Relaxed structures: P63/mmc Pr(0001) on P63/mmc La(0001)

1 cell of Pr(0001) on 1 of La(0001), with [1-210] along [11-20]; the film is strained by +0.6% and +0.6% in the plane and −0.7% along its normal. The learned potential PET-MAD placed the film on the substrate, for up to three pairs of terminations. DFT then relaxed up to 6 Å on each side of the interface, with the rest of the substrate held and the rest of the film rigid, and the same atoms of each slab alone.

The interface (La4Pr4), relaxed in r2SCAN+rVV10:
8
Lattice="3.7503 0 0 -1.8751 3.2478 0 0 0 33.6" pbc="T T F"
La 0.004 2.159 6.723
La -1.863 3.236 9.492
La 1.856 1.042 12.504
La 1.82 3.145 15.478
Pr 1.954 0.808 18.579
Pr 1.98 2.95 21.547
Pr 2.011 0.795 24.594
Pr 0.127 1.873 27.363

The strained slab of P63/mmc Pr(0001) alone (Pr4), relaxed in r2SCAN+rVV10:
4
Lattice="3.7503 0 0 -1.8751 3.2478 0 0 0 22.4" pbc="T T F"
Pr 2.118 0.594 6.804
Pr 2.165 2.732 9.654
Pr 2.169 0.577 12.749
Pr 0.285 1.655 15.519
